Relaxed structures from a DFT study of interstitial C near the interface of SiO2 on 4H-SiC(11-20)

They can include metastable forms and reference structures, such as a clean host or a free molecule. Learned potentials proposed many of the starting structures, and made any amorphous part.

A periodic cell (C81H4O57Si106, charge -1, net moment 1 μB), relaxed in HSE06:
248
Lattice="10.6618 0 0 0 10.0772 0 0.455 0.5969 26.1351" pbc="T T T"
Si 2.783 0.153 0.647
C 2.781 2.077 0.649
C 8.085 2.114 0.55
C 6.401 9.518 0.628
Si 8.104 0.209 0.735
Si 4.56 5.178 0.73
C 4.537 7.069 0.65
C 10.038 7.223 0.738
Si 6.332 7.617 0.667
Si 0.992 2.637 0.815
Si 6.313 2.726 0.791
C 0.921 4.533 0.805
C 6.325 4.595 0.842
Si 9.911 5.354 0.807
C 1.064 9.512 0.763
Si 1.161 7.668 0.902
Si 5.443 0.142 2.178
Si 0.117 0.167 2.237
Si 3.684 2.665 2.215
Si 9.005 2.726 2.161
C 7.267 7.105 2.22
Si 9.042 7.77 2.238
C 3.671 9.61 2.201
C 9.007 9.655 2.238
C 0.097 2.05 2.289
C 5.448 2.031 2.27
C 3.679 4.549 2.25
C 9.02 4.618 2.282
Si 1.908 5.161 2.303
Si 7.245 5.223 2.326
Si 3.716 7.707 2.252
C 1.981 7.029 2.374
C 8.127 2.083 3.731
C 6.359 9.61 3.728
Si 2.803 0.161 3.756
Si 8.127 0.19 3.77
C 2.791 2.053 3.755
Si 1.011 2.675 3.808
Si 6.348 2.676 3.794
C 1.019 4.557 3.823
C 6.351 4.566 3.821
Si 4.582 5.196 3.789
Si 9.915 5.209 3.815
C 4.617 7.093 3.769
C 9.921 7.11 3.776
Si 1.041 7.716 3.827
Si 6.383 7.727 3.769
C 1.03 9.604 3.762
Si 0.142 0.161 5.309
Si 5.473 0.16 5.29
C 0.133 2.051 5.322
C 5.47 2.052 5.319
Si 3.693 2.676 5.301
Si 9.023 2.686 5.3
C 3.698 4.567 5.316
C 9.028 4.573 5.33
Si 1.926 5.197 5.34
Si 7.253 5.201 5.341
C 1.936 7.091 5.338
C 7.266 7.097 5.301
Si 3.712 7.717 5.309
Si 9.035 7.728 5.315
C 3.7 9.605 5.282
C 9.024 9.618 5.295
Si 2.817 0.159 6.83
Si 8.145 0.165 6.842
C 2.811 2.054 6.827
C 8.14 2.058 6.837
C 4.606 7.091 6.832
C 9.934 7.098 6.837
Si 6.378 7.72 6.842
C 1.04 9.606 6.831
C 6.371 9.607 6.821
Si 1.034 2.677 6.852
Si 6.366 2.678 6.859
C 1.041 4.566 6.859
C 6.371 4.567 6.862
Si 4.598 5.198 6.855
Si 9.929 5.201 6.859
Si 1.049 7.72 6.863
C 3.714 9.603 8.347
C 0.15 2.053 8.369
C 5.485 2.053 8.386
Si 3.709 2.675 8.371
Si 9.039 2.677 8.389
C 3.716 4.565 8.381
C 9.044 4.567 8.38
Si 1.943 5.198 8.391
Si 7.27 5.198 8.394
C 1.947 7.091 8.377
C 7.275 7.093 8.367
Si 3.721 7.717 8.375
Si 9.048 7.722 8.375
C 9.041 9.61 8.366
Si 0.157 10.238 8.377
Si 5.486 10.236 8.373
C 2.826 2.049 9.882
C 8.15 2.056 9.925
Si 1.048 2.673 9.908
Si 6.378 2.673 9.938
C 1.06 4.564 9.911
C 6.39 4.563 9.922
Si 4.616 5.194 9.925
Si 9.947 5.196 9.908
C 4.621 7.084 9.893
C 9.95 7.093 9.892
Si 1.066 7.719 9.914
Si 6.389 7.72 9.907
C 1.053 9.604 9.893
C 6.383 9.607 9.897
Si 2.832 10.23 9.896
Si 8.156 10.241 9.915
C 10.817 2.058 11.412
Si 3.718 2.662 11.428
C 9.063 4.563 11.431
Si 1.97 5.181 11.449
C 1.971 7.075 11.427
C 7.295 7.094 11.432
Si 3.745 7.713 11.44
Si 9.065 7.736 11.418
C 3.723 9.593 11.395
C 9.054 9.62 11.435
Si 10.836 10.245 11.445
C 5.501 2.054 11.474
Si 9.053 2.668 11.477
C 3.74 4.553 11.454
Si 7.286 5.197 11.455
Si 5.489 10.234 11.451
C 2.782 2.004 12.866
Si 9.995 5.206 12.922
C 9.981 7.096 12.931
C 1.067 9.581 12.947
Si 1.043 2.634 12.994
Si 6.393 2.674 13.047
C 1.106 4.56 12.987
C 6.414 4.569 13.005
Si 4.627 5.173 13.019
C 4.634 7.06 12.97
Si 1.109 7.726 12.953
Si 6.392 7.747 12.954
C 6.394 9.627 12.969
Si 2.845 10.195 12.982
Si 8.157 10.252 12.99
C 8.167 2.072 13.062
C 10.852 1.976 14.435
Si 3.592 2.527 14.411
Si 9.05 7.755 14.389
C 3.733 9.596 14.414
C 5.393 2.021 14.534
Si 9.218 2.697 14.53
C 9.096 4.622 14.454
Si 2.037 5.197 14.521
Si 7.326 5.279 14.474
C 2.03 7.082 14.513
C 7.327 7.144 14.507
Si 3.771 7.824 14.489
C 9.1 9.574 14.461
Si 5.407 10.195 14.527
Si 10.847 10.254 14.474
C 3.767 4.444 14.578
H 8.579 9.914 15.363
H 2.93 2.095 15.644
O 10.071 7.018 15.707
O 5.548 2.646 15.842
O 1 4.9 15.786
O 6.457 4.984 15.826
Si 10.094 5.287 15.821
O 4.744 7.301 15.756
O 0.761 9.325 15.759
O 6.238 9.457 15.778
Si 1.044 7.766 15.895
Si 6.286 7.826 15.929
Si 5.032 4.215 15.977
O 8.644 2.447 16.089
O 9.471 4.773 17.212
C 0.783 1.551 17.316
Si 9.32 3.155 17.364
O 1.376 7.275 17.384
O 6.933 7.429 17.374
O 4.482 4.511 17.464
O 1.869 1.181 17.574
O 10.886 2.692 17.678
O 8.517 2.867 18.701
Si 1.61 7.704 18.922
Si 7.091 8.002 18.873
Si 4.508 4.193 19.032
O 3.17 8.088 19.026
O 8.516 8.761 18.966
O 5.773 8.897 19.14
O 0.518 8.844 19.273
O 3.709 2.856 19.351
O 6.023 4.029 19.562
O 3.783 10.443 19.608
Si 4.297 8.958 19.777
O 9.601 0.799 19.878
O 3.753 5.36 19.856
Si 9.751 9.287 19.869
O 1.389 6.479 19.962
Si 8.971 2.239 20.11
O 7.147 6.914 20.06
Si 3.188 1.666 20.266
O 1.584 1.775 20.381
Si 2.473 5.618 20.811
O 7.581 2.266 20.927
O 10.074 3.137 20.87
Si 6.69 3.618 20.975
Si 0.924 2.879 21.349
O 1.747 4.271 21.308
O 4.372 8.548 21.338
O 9.701 8.811 21.403
O 7.631 4.824 21.46
Si 7.174 6.357 21.571
O 3.654 1.694 21.816
O 5.535 3.412 22.059
O 3.039 6.424 22.104
O 5.702 6.471 22.224
Si 4.351 7.334 22.395
O 8.227 7.067 22.562
Si 4.839 2.158 22.776
Si 8.983 8.468 22.794
O 0.991 2.291 22.865
O 5.845 0.94 23.023
O 7.9 9.577 23.205
O 4.335 7.925 23.894
O 10.119 8.34 23.946
Si 7.129 0.689 23.965
O 8.037 2.03 23.982
O 10.008 3.766 24.089
O 4.328 2.685 24.193
Si 0.827 3.143 24.218
O 2.172 4.056 24.401
O 7.578 4.566 24.47
Si 8.617 3.302 24.791
Si 3.564 3.649 25.202
Si 3.933 8.353 25.386
Si 10.293 8.99 25.412
O 6.444 10.491 25.428
O 4.319 5.053 25.547
Si 7.76 5.787 25.544
O 7.436 7.402 25.471
O 3.846 9.986 25.506
O 9.137 10.117 25.549
O 0.957 9.961 25.553
O 0.736 2.458 25.682
H 6.001 2.905 25.75
O 9.368 5.644 25.708
O 2.451 7.74 25.716
H 1.896 5.521 26.064

A periodic cell (C81H4O57Si106, charge -2), relaxed in HSE06:
248
Lattice="10.6618 0 0 0 10.0772 0 0.455 0.5969 26.1351" pbc="T T T"
C 8.092 2.121 0.546
Si 2.788 0.155 0.639
C 2.787 2.079 0.632
C 4.54 7.074 0.65
C 6.407 9.524 0.616
Si 8.109 0.214 0.73
Si 4.562 5.183 0.729
C 10.043 7.226 0.741
Si 6.333 7.625 0.669
Si 0.994 2.637 0.793
Si 6.319 2.732 0.786
C 0.923 4.534 0.789
C 6.327 4.602 0.836
Si 9.913 5.358 0.804
C 1.068 9.516 0.755
Si 1.165 7.673 0.901
Si 5.446 0.148 2.169
Si 0.121 0.17 2.23
Si 3.686 2.668 2.206
Si 9.009 2.731 2.156
C 3.68 4.552 2.243
C 7.269 7.11 2.217
Si 9.044 7.773 2.24
C 3.673 9.615 2.192
C 9.011 9.659 2.231
C 5.451 2.037 2.262
C 0.101 2.054 2.271
C 9.023 4.622 2.277
Si 1.909 5.162 2.296
Si 7.247 5.227 2.324
Si 3.718 7.711 2.251
C 1.984 7.031 2.369
C 2.792 2.057 3.743
C 8.128 2.087 3.72
C 6.36 9.615 3.717
Si 2.804 0.164 3.75
Si 8.129 0.194 3.765
Si 1.012 2.678 3.796
Si 6.349 2.68 3.79
C 1.02 4.56 3.814
C 6.352 4.571 3.815
Si 4.583 5.199 3.787
Si 9.915 5.213 3.814
C 4.619 7.097 3.764
C 9.922 7.113 3.773
Si 1.042 7.718 3.825
Si 6.385 7.731 3.769
C 1.032 9.607 3.751
Si 0.143 0.165 5.303
Si 5.473 0.163 5.286
C 0.133 2.054 5.306
C 5.469 2.056 5.309
Si 3.693 2.68 5.296
Si 9.023 2.69 5.295
C 3.699 4.571 5.309
C 9.028 4.577 5.325
Si 1.926 5.2 5.338
Si 7.254 5.205 5.342
C 1.937 7.094 5.331
C 7.266 7.101 5.297
Si 3.713 7.72 5.308
Si 9.036 7.731 5.316
C 3.7 9.608 5.273
C 9.024 9.622 5.285
Si 2.816 0.162 6.826
Si 8.144 0.168 6.838
C 2.809 2.057 6.814
C 8.138 2.061 6.822
Si 1.032 2.681 6.844
C 4.605 7.095 6.826
C 9.934 7.101 6.832
Si 6.378 7.723 6.844
C 1.039 9.609 6.818
C 6.37 9.61 6.812
Si 6.364 2.681 6.857
C 1.04 4.57 6.852
C 6.371 4.571 6.858
Si 4.598 5.202 6.856
Si 9.928 5.204 6.863
Si 1.049 7.723 6.861
C 0.145 2.056 8.348
C 3.712 9.606 8.336
C 5.481 2.056 8.376
Si 3.706 2.679 8.367
Si 9.035 2.68 8.381
C 3.716 4.569 8.375
C 9.044 4.57 8.379
Si 1.941 5.202 8.395
Si 7.27 5.201 8.401
C 1.946 7.094 8.368
C 7.274 7.096 8.363
Si 3.72 7.72 8.377
Si 9.048 7.724 8.379
C 9.039 9.612 8.353
Si 0.154 10.241 8.37
Si 5.484 10.239 8.372
C 2.818 2.053 9.866
C 8.142 2.057 9.9
Si 1.041 2.678 9.895
Si 6.371 2.676 9.938
C 1.059 4.567 9.909
C 6.389 4.566 9.924
Si 4.616 5.198 9.931
Si 9.946 5.198 9.924
C 4.62 7.088 9.888
C 9.948 7.094 9.888
Si 1.063 7.721 9.913
Si 6.388 7.722 9.915
C 1.049 9.607 9.876
C 6.38 9.609 9.888
Si 2.826 10.233 9.892
Si 8.153 10.241 9.909
C 10.806 2.067 11.38
Si 3.702 2.668 11.422
C 9.066 4.567 11.444
C 1.969 7.076 11.414
C 7.292 7.094 11.431
Si 3.742 7.716 11.444
Si 9.067 7.728 11.434
C 3.717 9.596 11.382
C 9.052 9.614 11.414
Si 10.828 10.252 11.434
C 5.48 2.057 11.463
Si 9.042 2.673 11.458
C 3.741 4.558 11.454
Si 1.966 5.185 11.461
Si 7.291 5.199 11.472
Si 5.481 10.234 11.451
C 2.756 2.011 12.849
C 9.973 7.088 12.937
Si 1.097 7.726 12.944
C 1.063 9.579 12.913
C 8.124 2.054 12.986
Si 1.01 2.639 12.985
Si 6.376 2.685 13.038
C 1.107 4.566 13.001
C 6.43 4.579 13.023
Si 4.636 5.185 13.027
Si 9.997 5.197 12.978
C 4.633 7.069 12.969
Si 6.4 7.738 12.972
C 6.388 9.621 12.958
Si 2.831 10.202 12.974
Si 8.149 10.243 12.968
C 10.77 1.946 14.354
Si 3.564 2.545 14.392
C 3.735 9.617 14.398
C 9.084 9.576 14.421
Si 10.828 10.248 14.436
C 5.367 2.033 14.525
Si 9.122 2.632 14.475
C 9.141 4.547 14.494
Si 2.026 5.261 14.527
Si 7.376 5.265 14.529
C 2.022 7.131 14.49
C 7.336 7.137 14.522
Si 9.084 7.746 14.453
Si 3.755 7.845 14.488
Si 5.406 10.206 14.516
C 3.747 4.464 14.566
H 8.583 9.928 15.33
H 2.866 2.121 15.605
O 10.044 7.197 15.72
O 0.817 9.393 15.722
O 5.469 2.647 15.848
O 6.414 4.984 15.823
O 4.736 7.322 15.755
O 6.231 9.465 15.768
O 8.303 2.352 15.93
O 1.078 5.088 15.86
Si 0.942 7.786 15.861
Si 6.288 7.832 15.926
Si 4.994 4.229 15.959
Si 10.186 4.692 16.061
O 10.531 3.231 16.845
Si 8.956 3.133 17.204
O 8.891 4.813 17.152
O 1.409 7.377 17.356
O 6.903 7.472 17.402
O 2.009 1.215 17.545
O 4.454 4.512 17.463
C 0.905 1.067 17.689
O 8.556 2.468 18.587
Si 1.639 7.708 18.893
Si 7.117 8.051 18.883
Si 4.551 4.207 19.023
O 8.542 8.825 18.972
O 3.206 8.073 19.061
O 5.803 8.952 19.185
O 0.565 8.838 19.343
O 3.807 2.849 19.396
O 6.088 4.067 19.515
O 3.762 10.442 19.625
Si 4.318 8.97 19.795
O 3.802 5.353 19.882
O 1.411 6.442 19.889
Si 9.781 9.227 19.934
Si 9.014 2.162 20.085
O 7.187 6.994 20.108
O 9.65 0.715 20.229
Si 3.23 1.681 20.3
O 1.628 1.82 20.36
O 10.106 3.188 20.701
Si 2.488 5.633 20.781
O 7.632 2.313 20.905
Si 6.729 3.646 20.939
Si 0.917 2.92 21.29
O 1.761 4.296 21.308
O 4.394 8.584 21.365
O 9.703 8.557 21.398
O 7.641 4.857 21.46
Si 7.154 6.378 21.592
O 3.666 1.68 21.858
O 5.552 3.407 21.998
O 3.006 6.471 22.076
O 5.657 6.443 22.195
Si 4.336 7.345 22.387
O 8.13 7.051 22.688
Si 4.882 2.171 22.766
O 0.933 2.328 22.811
Si 8.979 8.411 22.814
O 5.893 0.957 23.008
O 7.965 9.607 23.167
Si 7.175 0.693 23.949
O 4.338 7.912 23.898
O 8.073 2.041 23.98
O 10.12 8.31 23.966
O 10.018 3.804 24.095
O 4.391 2.72 24.183
Si 0.829 3.156 24.186
O 2.194 4.04 24.366
O 7.579 4.569 24.471
Si 8.631 3.318 24.794
Si 3.581 3.652 25.187
Si 3.938 8.353 25.385
Si 10.295 8.987 25.416
O 6.468 10.485 25.404
O 4.317 5.064 25.544
Si 7.758 5.798 25.537
O 7.434 7.414 25.472
O 0.96 9.959 25.544
O 3.854 9.988 25.497
O 9.143 10.119 25.544
O 0.748 2.46 25.648
H 6.012 2.905 25.745
O 9.364 5.66 25.707
O 2.454 7.744 25.713
H 1.897 5.526 26.05

A periodic cell (C81H4O57Si106, charge -2), relaxed in HSE06:
248
Lattice="10.6618 0 0 0 10.0772 0 0.455 0.5969 26.1351" pbc="T T T"
Si 2.788 0.164 0.638
C 2.786 2.085 0.637
C 8.093 2.129 0.552
C 6.409 9.532 0.615
Si 8.111 0.223 0.727
Si 4.56 5.191 0.729
C 4.537 7.082 0.651
C 10.043 7.235 0.737
Si 6.331 7.633 0.666
Si 0.992 2.638 0.78
Si 6.322 2.738 0.787
C 0.92 4.538 0.787
C 6.324 4.61 0.839
Si 9.912 5.367 0.8
C 1.069 9.521 0.756
Si 1.164 7.679 0.898
Si 0.119 0.176 2.227
Si 5.447 0.154 2.165
Si 3.685 2.673 2.203
Si 9.008 2.735 2.152
C 3.679 4.557 2.248
C 7.269 7.115 2.219
Si 3.717 7.716 2.247
Si 9.044 7.78 2.232
C 3.674 9.62 2.196
C 9.01 9.664 2.236
C 5.451 2.043 2.267
C 0.102 2.059 2.27
C 9.023 4.627 2.278
Si 1.907 5.166 2.29
Si 7.246 5.233 2.319
C 1.982 7.035 2.371
Si 2.805 0.168 3.748
C 2.792 2.06 3.747
C 8.129 2.09 3.726
C 6.36 9.618 3.721
Si 8.129 0.198 3.764
Si 1.012 2.68 3.792
Si 6.349 2.683 3.788
C 1.019 4.562 3.815
C 6.352 4.574 3.816
Si 4.582 5.202 3.783
Si 9.915 5.216 3.809
C 4.618 7.101 3.766
C 9.921 7.117 3.774
Si 1.041 7.721 3.822
Si 6.385 7.735 3.764
C 1.032 9.61 3.755
Si 0.144 0.166 5.302
Si 5.474 0.165 5.284
C 0.134 2.056 5.31
C 5.47 2.058 5.313
Si 3.693 2.681 5.293
Si 9.024 2.691 5.293
C 3.699 4.572 5.311
C 9.028 4.578 5.325
Si 1.925 5.201 5.332
Si 7.253 5.206 5.336
C 1.936 7.096 5.334
C 7.266 7.102 5.299
Si 3.713 7.722 5.305
Si 9.036 7.733 5.311
C 3.701 9.61 5.277
C 9.025 9.623 5.291
Si 2.817 0.161 6.825
Si 8.145 0.168 6.838
C 2.811 2.056 6.819
C 8.14 2.061 6.829
Si 1.034 2.679 6.844
C 4.605 7.094 6.829
C 9.934 7.101 6.835
Si 6.378 7.723 6.84
C 1.04 9.609 6.826
C 6.371 9.61 6.816
Si 6.366 2.68 6.854
C 1.04 4.569 6.853
C 6.371 4.57 6.858
Si 4.598 5.201 6.851
Si 9.929 5.204 6.856
Si 1.049 7.722 6.86
C 3.712 9.603 8.342
C 0.149 2.054 8.36
C 5.484 2.054 8.38
Si 3.708 2.676 8.364
Si 9.038 2.678 8.383
C 3.716 4.566 8.376
C 9.043 4.568 8.375
Si 1.942 5.198 8.389
Si 7.269 5.199 8.392
C 1.945 7.092 8.376
C 7.274 7.094 8.365
Si 3.72 7.717 8.374
Si 9.047 7.723 8.375
C 9.04 9.611 8.362
Si 0.156 10.239 8.374
Si 5.486 10.236 8.37
C 2.824 2.048 9.869
C 8.148 2.054 9.915
Si 1.046 2.671 9.903
Si 6.377 2.671 9.936
C 1.058 4.563 9.907
C 6.388 4.562 9.918
Si 4.614 5.193 9.925
Si 9.946 5.194 9.908
C 4.619 7.083 9.892
C 9.947 7.092 9.892
Si 1.064 7.717 9.917
Si 6.387 7.719 9.91
C 1.051 9.603 9.89
C 6.381 9.605 9.893
Si 2.83 10.229 9.894
Si 8.155 10.239 9.913
C 10.815 2.056 11.401
Si 3.714 2.66 11.417
C 9.062 4.56 11.427
C 1.966 7.072 11.429
C 7.29 7.09 11.433
Si 3.741 7.709 11.443
Si 9.062 7.732 11.424
C 3.719 9.589 11.391
C 9.051 9.615 11.431
Si 10.833 10.242 11.446
C 5.497 2.051 11.468
Si 9.051 2.663 11.472
C 3.738 4.551 11.451
Si 1.966 5.177 11.452
Si 7.285 5.193 11.456
Si 5.486 10.23 11.451
C 2.775 2 12.846
Si 9.991 5.199 12.929
C 9.975 7.09 12.934
C 1.062 9.575 12.946
C 8.165 2.062 13.04
Si 1.033 2.627 12.995
Si 6.398 2.669 13.044
C 1.103 4.555 12.986
C 6.412 4.565 13
Si 4.625 5.17 13.023
C 4.626 7.057 12.97
Si 1.102 7.72 12.962
Si 6.388 7.738 12.963
C 6.39 9.619 12.965
Si 2.838 10.192 12.981
Si 8.155 10.243 12.991
C 10.838 1.966 14.424
Si 3.601 2.533 14.377
C 9.093 4.608 14.446
Si 9.047 7.731 14.41
C 3.727 9.592 14.41
C 5.394 2.013 14.524
Si 9.201 2.683 14.53
Si 2.03 5.191 14.53
Si 7.325 5.263 14.481
C 2.016 7.08 14.525
C 7.316 7.13 14.517
Si 3.757 7.819 14.495
C 9.092 9.556 14.46
Si 5.404 10.186 14.525
Si 10.835 10.249 14.477
C 3.766 4.44 14.578
H 8.577 9.907 15.362
H 2.92 2.08 15.581
O 10.059 6.978 15.718
O 5.512 2.621 15.842
O 1.006 4.882 15.79
O 6.448 4.957 15.821
O 4.73 7.292 15.755
O 0.737 9.322 15.766
O 6.228 9.443 15.773
Si 10.088 5.21 15.85
Si 1.013 7.756 15.917
Si 6.274 7.812 15.947
O 8.542 2.416 16.016
Si 5.022 4.196 16
O 9.469 4.645 17.2
C 1.863 2.009 17.416
Si 9.031 3.057 17.432
O 1.355 7.297 17.409
O 6.895 7.409 17.394
O 4.478 4.485 17.482
O 2.006 0.906 17.586
O 10.096 2.247 18.31
O 7.932 2.997 18.599
Si 1.552 7.797 18.941
Si 7.068 8.027 18.887
O 8.498 8.769 18.911
O 3.11 8.198 19.035
Si 4.492 4.279 19.08
O 5.73 8.914 19.101
O 0.465 8.946 19.234
O 3.801 2.898 19.465
Si 9.012 2.285 19.745
O 5.969 4.305 19.677
O 3.821 10.508 19.722
O 3.606 5.44 19.769
Si 4.282 9 19.794
Si 9.687 9.308 19.888
O 1.311 6.604 20.011
O 7.128 7.016 20.136
O 9.395 0.745 20.159
Si 3.212 1.733 20.373
O 1.611 1.833 20.381
O 10.03 3.224 20.689
O 7.672 2.344 20.83
Si 2.385 5.678 20.797
Si 6.786 3.655 20.931
Si 0.819 2.943 21.251
O 1.676 4.331 21.292
O 4.384 8.53 21.335
O 9.696 8.608 21.354
O 7.686 4.878 21.489
Si 7.154 6.371 21.612
O 3.638 1.761 21.929
O 5.636 3.403 22.047
O 3.002 6.437 22.103
O 5.662 6.429 22.243
Si 4.332 7.317 22.388
O 8.137 7.086 22.68
Si 4.913 2.198 22.784
O 0.889 2.352 22.789
Si 8.99 8.444 22.776
O 5.866 0.932 23.023
O 7.975 9.62 23.18
Si 7.166 0.699 23.938
O 4.322 7.923 23.89
O 10.134 8.338 23.94
O 8.055 2.048 23.997
O 10.017 3.829 24.126
O 4.44 2.735 24.22
Si 0.822 3.158 24.166
O 2.199 4.03 24.364
O 7.57 4.579 24.479
Si 8.624 3.327 24.784
Si 3.584 3.657 25.183
Si 3.936 8.359 25.376
Si 10.302 8.995 25.396
O 6.469 10.486 25.408
Si 7.752 5.809 25.533
O 7.426 7.424 25.475
O 0.971 9.959 25.545
O 3.853 9.993 25.504
O 0.752 2.459 25.639
O 4.303 5.077 25.556
O 9.156 10.126 25.554
O 9.356 5.681 25.712
O 2.456 7.746 25.719
H 6.013 2.904 25.754
H 1.894 5.528 26.047

A periodic cell (C81H4O57Si106, charge +2), relaxed in HSE06:
248
Lattice="10.6618 0 0 0 10.0772 0 0.455 0.5969 26.1351" pbc="T T T"
C 8.089 2.122 0.548
Si 2.782 0.161 0.645
C 2.787 2.083 0.638
C 6.401 9.525 0.618
Si 8.104 0.216 0.728
Si 4.56 5.186 0.73
C 4.537 7.077 0.661
C 10.037 7.227 0.747
Si 6.331 7.625 0.666
Si 0.995 2.642 0.803
Si 6.314 2.731 0.785
C 0.92 4.537 0.803
C 6.324 4.6 0.84
Si 9.911 5.358 0.803
C 1.065 9.518 0.768
Si 1.161 7.675 0.904
Si 0.114 0.174 2.235
Si 5.439 0.151 2.166
Si 3.683 2.672 2.206
Si 9.005 2.734 2.153
C 7.262 7.112 2.226
Si 9.037 7.776 2.237
C 3.667 9.617 2.207
C 9.004 9.661 2.24
C 5.448 2.038 2.271
C 0.098 2.057 2.287
C 3.675 4.555 2.253
C 9.017 4.624 2.285
Si 1.904 5.166 2.3
Si 7.242 5.229 2.321
Si 3.712 7.714 2.252
C 1.978 7.035 2.383
C 8.123 2.09 3.735
C 6.352 9.618 3.73
Si 2.796 0.168 3.752
Si 8.12 0.198 3.762
C 2.786 2.06 3.759
Si 1.006 2.682 3.802
Si 6.344 2.684 3.787
C 1.012 4.562 3.83
C 6.344 4.573 3.824
Si 4.575 5.202 3.783
Si 9.908 5.216 3.81
C 4.61 7.1 3.778
C 9.913 7.117 3.786
Si 1.032 7.722 3.825
Si 6.375 7.734 3.762
C 1.024 9.611 3.772
Si 0.133 0.169 5.304
Si 5.464 0.168 5.28
C 0.125 2.058 5.334
C 5.462 2.059 5.325
Si 3.686 2.684 5.293
Si 9.016 2.694 5.291
C 3.689 4.573 5.323
C 9.019 4.58 5.338
Si 1.917 5.205 5.335
Si 7.245 5.209 5.332
C 1.926 7.098 5.35
C 7.257 7.105 5.309
Si 3.702 7.724 5.301
Si 9.025 7.735 5.309
C 3.691 9.612 5.296
C 9.015 9.626 5.303
Si 2.804 0.166 6.827
Si 8.132 0.173 6.831
C 2.8 2.06 6.84
C 8.13 2.066 6.845
Si 6.356 2.687 6.848
Si 4.588 5.206 6.844
C 4.594 7.099 6.839
C 9.923 7.105 6.85
Si 6.366 7.727 6.831
C 1.028 9.614 6.849
C 6.358 9.615 6.831
Si 1.025 2.686 6.85
C 1.029 4.574 6.874
C 6.36 4.575 6.869
Si 9.918 5.21 6.851
Si 1.036 7.727 6.857
C 5.471 2.061 8.398
C 10.798 2.062 8.4
Si 3.697 2.683 8.361
Si 9.025 2.69 8.373
C 3.702 4.571 8.391
C 9.032 4.576 8.392
Si 1.931 5.207 8.386
Si 7.258 5.208 8.381
C 1.933 7.1 8.394
C 7.263 7.102 8.374
Si 3.708 7.722 8.359
Si 9.035 7.729 8.367
C 3.698 9.61 8.373
C 9.026 9.618 8.378
Si 5.471 10.244 8.362
Si 10.801 10.246 8.371
C 2.809 2.053 9.902
C 8.135 2.063 9.933
Si 1.038 2.689 9.908
Si 6.362 2.687 9.923
C 1.046 4.574 9.938
C 6.376 4.573 9.932
Si 4.603 5.202 9.909
Si 9.933 5.21 9.899
C 4.608 7.093 9.892
C 9.939 7.103 9.909
Si 1.048 7.725 9.909
Si 6.38 7.725 9.893
C 1.032 9.616 9.921
C 6.362 9.615 9.912
Si 2.81 10.237 9.897
Si 8.135 10.246 9.898
Si 3.705 2.674 11.41
Si 9.027 2.698 11.443
C 9.052 4.579 11.449
Si 1.958 5.207 11.449
Si 7.272 5.21 11.442
C 7.298 7.103 11.433
Si 3.728 7.705 11.407
Si 9.064 7.736 11.424
C 3.702 9.595 11.445
C 9.024 9.627 11.447
Si 5.466 10.245 11.435
Si 10.8 10.247 11.435
C 5.482 2.061 11.489
C 10.793 2.072 11.479
C 3.718 4.554 11.463
C 1.951 7.096 11.451
C 2.766 2.019 12.906
Si 1.083 2.732 12.922
Si 9.976 5.24 12.926
C 4.67 7.028 12.888
Si 6.402 7.738 12.931
C 8.152 2.06 13.039
Si 6.363 2.685 13.037
C 1.101 4.606 13.043
C 6.399 4.567 13.015
Si 4.617 5.155 12.993
C 9.973 7.116 12.976
Si 1.101 7.718 12.988
C 1.03 9.607 12.983
C 6.33 9.63 12.979
Si 2.804 10.209 12.969
Si 8.102 10.233 12.963
Si 3.615 2.592 14.409
Si 3.879 7.658 14.384
C 10.816 2.012 14.541
Si 9.018 2.8 14.464
C 9.071 4.636 14.467
Si 7.294 5.311 14.466
C 2.084 7.174 14.534
C 7.279 7.161 14.494
Si 9.031 7.715 14.473
C 3.73 9.502 14.479
C 9.002 9.577 14.452
Si 10.73 10.105 14.457
C 5.391 2.026 14.564
C 3.755 4.484 14.613
Si 2.009 5.298 14.605
Si 5.463 10.202 14.561
H 8.521 9.92 15.375
H 2.928 2.054 15.606
O 4.783 7.237 15.714
C 0.573 2.203 15.8
O 0.922 4.938 15.819
O 9.777 6.993 15.788
O 0.598 9.462 15.844
O 3.074 9.462 15.787
O 6.22 9.461 15.82
O 5.51 2.657 15.871
O 6.53 4.922 15.867
Si 10.024 5.4 15.856
O 8.466 2.445 16.013
Si 5.038 4.252 16.013
Si 6.305 7.818 15.969
Si 1.818 8.377 15.962
O 0.743 2.295 16.924
O 9.384 4.736 17.238
Si 8.737 3.307 17.307
O 1.668 7.561 17.324
O 6.937 7.452 17.409
O 4.505 4.557 17.482
O 8.694 2.566 18.633
Si 1.755 7.739 18.936
Si 7.155 8.061 18.916
O 8.608 8.783 18.947
Si 4.596 4.185 19.055
O 3.321 8.031 19.172
O 5.868 9.009 19.157
O 3.828 2.817 19.293
O 0.626 8.837 19.312
O 6.156 3.994 19.465
O 3.738 10.431 19.556
O 1.472 6.393 19.786
Si 4.403 9.015 19.846
O 3.876 5.323 19.917
Si 9.839 9.211 19.927
O 9.718 0.728 20.077
O 7.187 6.971 20.091
Si 9.086 2.163 20.192
Si 3.242 1.682 20.259
O 1.643 1.879 20.295
O 10.15 3.2 20.776
Si 2.54 5.654 20.778
O 7.658 2.288 20.89
Si 6.748 3.627 20.95
Si 0.992 2.941 21.327
O 1.813 4.327 21.317
O 7.653 4.85 21.43
O 9.739 8.62 21.403
O 4.533 8.668 21.407
Si 7.169 6.374 21.602
O 3.685 1.679 21.802
O 5.542 3.394 21.954
O 3.029 6.583 22.007
O 5.672 6.449 22.191
Si 4.382 7.397 22.4
O 8.177 7.057 22.645
Si 4.876 2.165 22.761
O 1.004 2.323 22.822
Si 8.997 8.431 22.822
O 5.893 0.962 23.001
O 7.962 9.611 23.152
O 4.354 7.921 23.913
Si 7.171 0.692 23.955
O 8.064 2.042 23.972
O 10.133 8.321 23.966
O 10.019 3.776 24.068
O 4.37 2.737 24.155
Si 0.836 3.155 24.203
O 2.187 4.057 24.383
O 7.58 4.57 24.464
Si 8.632 3.317 24.789
Si 3.579 3.66 25.189
Si 3.936 8.361 25.399
Si 10.295 8.992 25.422
O 6.462 10.482 25.406
O 4.319 5.067 25.548
Si 7.759 5.793 25.539
O 7.438 7.411 25.475
O 3.854 9.994 25.509
O 9.135 10.117 25.544
O 0.955 9.966 25.561
O 0.741 2.465 25.665
O 9.366 5.64 25.709
O 2.454 7.747 25.723
H 5.999 2.897 25.751
H 1.897 5.528 26.064
